Relaxed structures from a DFT study of Ga on Zn's site next to a vacancy of Zn in ZnO (P63mc)

They can include metastable forms, forms that only their symmetry keeps from distorting, and reference structures, such as a clean host or a free molecule. Many lattices were held, and may come from another functional. Learned potentials proposed many of the starting structures, and made any amorphous part.

A supercell with the defect (1 Ga, 70 O and 68 Zn atoms, charge +1, net moment 2 μB), relaxed in HSE06:
139
Lattice="0 11.2078 -5.2115 8.0885 -8.4059 -5.2115 -8.0885 -8.4059 -5.2115" pbc="T T T"
O -0.002 -9.343 -13.663
O -0.013 -3.741 -13.646
Zn 1.618 -4.664 -13.07
Zn -0.01 -7.484 -13.026
Zn -1.623 -4.668 -13.021
Zn -3.233 -1.864 -13.029
Zn 0.001 -1.878 -13.025
Zn 3.235 -1.878 -13.024
O -1.609 -10.281 -11.051
O 1.618 -10.281 -11.051
O -3.227 -7.482 -11.055
O 0.009 -7.474 -11.061
O 3.227 -7.474 -11.061
O 1.618 -4.687 -11.09
O 0.01 -13.088 -11.04
O -1.623 -4.673 -11.044
O -3.244 -1.855 -11.045
O -0.002 -1.873 -11.049
O 3.238 -1.873 -11.049
O -1.636 0.933 -11.047
O 1.618 0.937 -11.042
O 4.872 0.934 -11.047
O -4.939 0.987 -11.009
Zn 0.013 -14.959 -10.426
Zn -1.622 -12.148 -10.416
Zn 1.618 -12.138 -10.393
Zn 0.002 -9.342 -10.418
Zn -1.611 -6.541 -10.431
Zn 1.618 -6.534 -10.417
Zn -3.233 -3.729 -10.433
Zn 0.01 -3.745 -10.436
Zn 3.227 -3.745 -10.436
Zn -4.857 -0.94 -10.427
Zn -1.611 -0.94 -10.423
Zn 1.618 -0.94 -10.435
Zn 4.847 -0.939 -10.423
Ga -6.471 1.899 -10.445
Zn -3.23 1.874 -10.412
Zn -0.006 1.869 -10.427
Zn 3.242 1.869 -10.427
Zn 6.466 1.875 -10.412
O -4.634 -6.41 -8.541
O -6.47 -3.724 -8.454
O 0.004 -3.741 -8.457
O 3.232 -3.741 -8.457
O -4.851 -0.937 -8.451
O 1.618 -0.943 -8.46
O -6.471 1.831 -8.548
O -1.61 -12.15 -8.444
O 1.618 -12.141 -8.428
O -3.224 -9.357 -8.438
O 0.002 -9.338 -8.441
O 3.235 -9.338 -8.441
O -1.614 -6.539 -8.447
O 1.618 -6.531 -8.444
O 4.851 -6.538 -8.447
O -3.235 -3.74 -8.446
O 6.471 -3.741 -8.446
O -1.617 -0.939 -8.447
O 4.853 -0.939 -8.447
O -3.244 1.867 -8.444
O -0.008 1.871 -8.443
O 3.244 1.87 -8.443
O 6.479 1.867 -8.444
O -4.84 4.666 -8.435
O -1.619 4.673 -8.441
O 1.618 4.682 -8.444
O 4.855 4.672 -8.441
Zn -4.896 -10.229 -7.857
Zn 1.618 0.92 -7.867
Zn -1.605 -10.293 -7.817
Zn 1.618 -10.273 -7.809
Zn 4.84 -10.293 -7.817
Zn -3.16 -7.536 -7.783
Zn 0.012 -7.473 -7.812
Zn 3.224 -7.473 -7.812
Zn -1.602 -4.666 -7.816
Zn 1.618 -4.662 -7.806
Zn 4.838 -4.665 -7.816
Zn -4.861 -4.576 -7.771
Zn -3.226 -1.862 -7.815
Zn 0.007 -1.873 -7.819
Zn 3.229 -1.873 -7.819
Zn 6.462 -1.862 -7.815
Zn -6.471 -1.846 -7.812
Zn -4.842 0.921 -7.814
Zn -1.622 0.926 -7.83
Zn 4.858 0.926 -7.829
Zn -3.229 3.738 -7.81
Zn 0.003 3.746 -7.835
Zn 3.233 3.746 -7.835
Zn -1.619 6.542 -7.818
Zn 1.618 6.559 -7.835
O 1.618 0.933 -5.876
O -3.232 -7.473 -5.835
O -0.002 -7.47 -5.836
O 3.239 -7.47 -5.837
O 6.469 -7.473 -5.835
O -4.862 -4.682 -5.829
O -1.616 -4.666 -5.84
O 1.618 -4.662 -5.829
O 4.852 -4.666 -5.84
O -3.244 -1.876 -5.839
O -0.004 -1.863 -5.85
O 3.239 -1.863 -5.85
O -1.626 0.924 -5.844
O -3.23 3.733 -5.832
O 0.002 3.739 -5.844
O 3.234 3.738 -5.844
O 1.618 6.548 -5.843
O -1.609 6.551 -5.834
O 0.087 9.392 -5.798
O -6.47 -7.548 -5.64
Zn 0.013 1.852 -5.326
Zn 3.222 1.851 -5.324
Zn -4.864 -6.553 -5.215
Zn -1.611 -6.526 -5.204
Zn 1.618 -6.531 -5.214
Zn 4.848 -6.526 -5.204
Zn -3.231 -3.742 -5.205
Zn 0.002 -3.72 -5.199
Zn 3.234 -3.72 -5.199
Zn -4.854 -0.936 -5.207
Zn -1.617 -0.95 -5.215
Zn 1.618 -0.928 -5.163
Zn 4.853 -0.95 -5.215
Zn -3.242 1.866 -5.219
Zn -1.62 4.677 -5.222
Zn 1.618 4.679 -5.233
Zn 0.004 7.466 -5.215
O 1.618 -0.968 -3.255
O -0.22 1.997 -3.33
O -3.243 -3.744 -3.232
O -0.014 -3.726 -3.215
O 3.25 -3.726 -3.215
O -1.629 -0.951 -3.227
Zn 0.043 -1.824 -2.645
Zn -1.694 0.869 -2.571
Zn 0.01 3.832 -2.558
